Relaxed surfaces of Ni3Pt2Ga10 (R-3m)

Miller indices refer to the conventional cell with roughly a = 4.1 Å, c = 49.8 Å. A slab's termination, or an adsorbate's site, needn't be the most stable one. Unless it was free, the lattice is the bulk crystal's, which may come from another functional.

A (0001) slab (10 Ga, 3 Ni and 2 Pt atoms), relaxed in RPBE:
15
Lattice="4.1238 0 0 -2.0619 3.5713 0 0 0 29.8652" pbc="T T F"
Ga 0 0 7.147
Pt 2.062 1.19 8.113
Ga 0 2.381 9.188
Ga 2.062 1.19 10.826
Ni 0 2.381 11.629
Ga 0 0 12.43
Ga 0 2.381 14.114
Ni 0 0 14.933
Ga 2.062 1.19 15.752
Ga 0 0 17.435
Ni 2.062 1.19 18.236
Ga 0 2.381 19.04
Ga 2.062 1.19 20.677
Pt 0 2.381 21.752
Ga 0 0 22.719

A (0001) slab (30 Ga, 9 Ni and 6 Pt atoms), relaxed in RPBE with the first 36 atoms held:
45
Lattice="0 7.1426 0 -6.1857 3.5713 0 0 0 29.8652" pbc="T T F"
Ga 0 0 5.897
Ga -2.062 3.571 5.897
Ga -4.124 7.143 5.897
Pt -2.062 1.19 6.863
Pt -4.124 4.762 6.863
Pt 0 4.762 6.863
Ga -4.124 2.381 7.938
Ga 0 2.381 7.938
Ga -2.062 5.952 7.938
Ga -2.062 1.19 9.576
Ga -4.124 4.762 9.576
Ga 0 4.762 9.576
Ni -4.124 2.381 10.379
Ni 0 2.381 10.379
Ni -2.062 5.952 10.379
Ga 0 0 11.18
Ga -2.062 3.571 11.18
Ga -4.124 7.143 11.18
Ga -4.124 2.381 12.864
Ga 0 2.381 12.864
Ga -2.062 5.952 12.864
Ni 0 0 13.683
Ni -2.062 3.571 13.683
Ni -4.124 7.143 13.683
Ga -2.062 1.19 14.502
Ga -4.124 4.762 14.502
Ga 0 4.762 14.502
Ga 0 0 16.185
Ga -2.062 3.571 16.185
Ga -4.124 7.143 16.185
Ni -2.062 1.19 16.986
Ni -4.124 4.762 16.986
Ni 0 4.762 16.986
Ga -4.124 2.381 17.79
Ga 0 2.381 17.79
Ga -2.062 5.952 17.79
Ga -2.055 1.199 19.425
Ga -4.112 4.764 19.425
Ga -6.181 8.336 19.428
Pt -4.121 2.383 20.5
Pt -6.172 5.955 20.499
Pt -2.052 5.962 20.499
Ga -6.179 3.578 21.478
Ga -2.056 3.575 21.459
Ga -4.115 7.145 21.478

A (0001) slab with CH3 added as an adsorbate (1 C, 30 Ga, 3 H, 9 Ni and 6 Pt atoms), relaxed in RPBE with the first 36 atoms held:
49
Lattice="0 7.1426 0 -6.1857 3.5713 0 0 0 29.8652" pbc="T T F"
Ga 0 0 5.897
Ga -2.062 3.571 5.897
Ga -4.124 7.143 5.897
Pt -2.062 1.19 6.863
Pt -4.124 4.762 6.863
Pt 0 4.762 6.863
Ga -4.124 2.381 7.938
Ga 0 2.381 7.938
Ga -2.062 5.952 7.938
Ga -2.062 1.19 9.576
Ga -4.124 4.762 9.576
Ga 0 4.762 9.576
Ni -4.124 2.381 10.379
Ni 0 2.381 10.379
Ni -2.062 5.952 10.379
Ga 0 0 11.18
Ga -2.062 3.571 11.18
Ga -4.124 7.143 11.18
Ga -4.124 2.381 12.864
Ga 0 2.381 12.864
Ga -2.062 5.952 12.864
Ni 0 0 13.683
Ni -2.062 3.571 13.683
Ni -4.124 7.143 13.683
Ga -2.062 1.19 14.502
Ga -4.124 4.762 14.502
Ga 0 4.762 14.502
Ga 0 0 16.185
Ga -2.062 3.571 16.185
Ga -4.124 7.143 16.185
Ni -2.062 1.19 16.986
Ni -4.124 4.762 16.986
Ni 0 4.762 16.986
Ga -4.124 2.381 17.79
Ga 0 2.381 17.79
Ga -2.062 5.952 17.79
Ga -2.074 1.197 19.448
Ga 0 4.748 19.448
Ga -4.112 4.769 19.448
Pt 0 2.324 20.464
Pt -4.173 2.409 20.464
Pt -2.012 5.981 20.464
Ga -2.062 3.571 21.4
Ga -4.124 7.143 21.4
Ga 0 0 21.719
C 0 0 23.737
H -0.897 0.518 24.103
H -5.288 4.089 24.103
H 0 6.107 24.103
